Relaxed crystal structures

Ti2MoC3 (Pnma), relaxed in r2SCAN:
{"group": "Pnma", "cell": {"a": 6.128, "b": 4.327, "c": 9.186}, "sites": [["Ti", "4c", 0.1211, 0.25, 0.249], ["Ti", "4c", 0.1261, 0.25, 0.5808], ["Mo", "4c", 0.1311, 0.25, 0.9067], ["C", "4c", 0.3733, 0.25, 0.4156], ["C", "4c", 0.3756, 0.25, 0.0835], ["C", "4c", 0.3762, 0.25, 0.7495]]}

Ti2IrGa3 (P63/mmc), relaxed in r2SCAN:
{"group": "P6_3/mmc", "cell": {"a": 4.313, "c": 11.505}, "sites": [["Ti", "4e", 0, 0, 0.1321], ["Ir", "2c", "1/3", "2/3", 0.25], ["Ga", "2d", "1/3", "2/3", 0.75], ["Ga", "4f", "1/3", "2/3", 0.0255]]}

Ti2IrGa3 (P63/mmc), relaxed in r2SCAN:
{"group": "P6_3/mmc", "cell": {"a": 5.091, "c": 8.133}, "sites": [["Ti", "4f", "1/3", "2/3", 0.0635], ["Ir", "2a", 0, 0, 0], ["Ga", "6h", 0.8288, 0.6576, 0.25]]}

ScTi2Co3 (P4/mmm), relaxed in r2SCAN:
{"group": "P4/mmm", "cell": {"a": 3.025, "c": 9.217}, "sites": [["Sc", "1a", 0, 0, 0], ["Ti", "2g", 0, 0, 0.3371], ["Co", "1d", 0.5, 0.5, 0.5], ["Co", "2h", 0.5, 0.5, 0.1891]]}

Ti2Ta3W (P-1), relaxed in r2SCAN:
{"group": "P-1", "cell": {"a": 5.411, "b": 5.421, "c": 7.253, "alpha": 97.51, "beta": 97.94, "gamma": 95.16}, "sites": [["Ti", "2i", 0.098, 0.1238, 0.3654], ["Ti", "2i", 0.3765, 0.3546, 0.1179], ["Ta", "2i", 0.133, 0.4389, 0.7106], ["Ta", "2i", 0.1424, 0.7945, 0.0362], ["Ta", "2i", 0.3757, 0.7146, 0.4611], ["W", "2i", 0.3794, 0.0431, 0.7869]]}

Ti2TaC3 (Pnma), relaxed in r2SCAN:
{"group": "Pnma", "cell": {"a": 6.19, "b": 4.38, "c": 9.282}, "sites": [["Ti", "4c", 0.1238, 0.25, 0.0828], ["Ti", "4c", 0.1239, 0.25, 0.7515], ["Ta", "4c", 0.1274, 0.25, 0.4153], ["C", "4c", 0.3727, 0.25, 0.9157], ["C", "4c", 0.3757, 0.25, 0.2499], ["C", "4c", 0.3765, 0.25, 0.5839]]}
